Relaxed structures from a DFT study of gaseous Ru(Me-amd)2(CO)2; name: dicarbonylbis(N,N'-dimethylacetamidinato)ruthenium

They can include metastable forms and fragments. An ion may have rearranged or come apart. Learned potentials proposed many of the starting structures.

The neutral form of Ru(Me-amd)2(CO)2 (10 C, 18 H, 4 N, 2 O and 1 Ru atoms, singlet), relaxed in ωB97X-D3(BJ):
35
pbc="F F F"
Ru 0.959 0.949 0.199
C -2.286 0.426 -0.226
N -0.979 0.839 -0.66
C -0.488 0.601 -1.871
C -1.314 0.106 -3.027
N 0.817 0.813 -1.878
C 1.731 0.592 -2.966
H -2.517 0.913 0.734
H -2.359 -0.668 -0.065
H -3.079 0.711 -0.94
H -1.578 -0.952 -2.868
H -0.778 0.187 -3.981
H -2.251 0.676 -3.1
H 2.519 1.361 -2.948
H 1.238 0.644 -3.95
H 2.229 -0.392 -2.887
C 0.397 -2.295 -0.166
N 0.698 -1.118 0.603
C 0.212 -0.875 1.815
C -0.501 -1.902 2.652
N 0.403 0.394 2.131
C -0.045 1.074 3.315
H 1.071 -2.341 -1.034
H -0.642 -2.299 -0.555
H 0.539 -3.226 0.412
H -1.504 -2.089 2.235
H 0.048 -2.855 2.639
H -0.616 -1.576 3.693
H 0.704 1.824 3.616
H -0.997 1.611 3.142
H -0.192 0.39 4.167
C 0.942 2.818 0.22
O 0.901 3.964 0.255
C 2.793 0.88 0.553
O 3.923 0.814 0.742

The cation of Ru(Me-amd)2(CO)2 (10 C, 18 H, 4 N, 2 O and 1 Ru atoms, charge +1, doublet), relaxed in ωB97X-D3(BJ):
35
pbc="F F F"
Ru 0.113 -0.925 -0.652
C 1.004 0.368 2.22
N 0.155 -0.421 1.366
C -1.067 -0.881 1.604
C -1.798 -0.863 2.913
N -1.55 -1.393 0.479
C -2.728 -2.218 0.345
H 1.093 1.406 1.851
H 2.017 -0.065 2.253
H 0.629 0.414 3.252
H -1.253 -0.299 3.679
H -1.938 -1.892 3.276
H -2.795 -0.413 2.79
H -3.22 -2.015 -0.617
H -3.457 -2.012 1.144
H -2.479 -3.293 0.378
C -1.347 2.08 -0.783
N -0.269 1.149 -0.992
C 0.965 1.415 -1.317
C 1.607 2.726 -1.636
N 1.637 0.213 -1.308
C 3.042 0.105 -1.614
H -2.163 1.846 -1.485
H -1.738 1.93 0.235
H -1.046 3.128 -0.91
H 0.901 3.558 -1.544
H 1.996 2.712 -2.666
H 2.456 2.907 -0.959
H 3.327 -0.953 -1.651
H 3.274 0.58 -2.582
H 3.642 0.609 -0.836
C -0.415 -1.459 -2.443
O -0.765 -1.781 -3.472
C 0.857 -2.625 -0.285
O 1.312 -3.635 -0.034

The anion of Ru(Me-amd)2(CO)2 (10 C, 18 H, 4 N, 2 O and 1 Ru atoms, charge -1, doublet), relaxed in ωB97X-D3(BJ):
35
pbc="F F F"
Ru 0.591 1.407 1.01
C -2.25 -0.081 0.351
N -1.206 0.826 -0.036
C -0.919 1.126 -1.298
C -1.75 0.622 -2.465
N 0.156 1.86 -1.477
C 0.604 2.182 -2.804
H -3.243 0.184 -0.069
H -2.342 -0.06 1.446
H -2.044 -1.137 0.074
H -2.672 0.12 -2.144
H -2.019 1.454 -3.136
H -1.158 -0.094 -3.06
H -0.129 2.774 -3.396
H 1.52 2.791 -2.738
H 0.858 1.289 -3.419
C -0.378 -1.642 3.216
N 0.282 -0.828 2.231
C 0.83 -1.35 1.161
C 0.844 -2.835 0.842
N 1.368 -0.479 0.309
C 1.829 -0.866 -0.994
H -1.262 -2.193 2.824
H 0.284 -2.395 3.697
H -0.749 -0.992 4.026
H 0.444 -3.442 1.664
H 1.869 -3.176 0.625
H 0.24 -3.03 -0.059
H 1.006 -1.15 -1.685
H 2.342 -0.011 -1.457
H 2.544 -1.714 -0.973
C 2.227 1.905 1.705
O 3.267 2.212 2.122
C -0.225 2.9 1.726
O -0.759 3.825 2.182
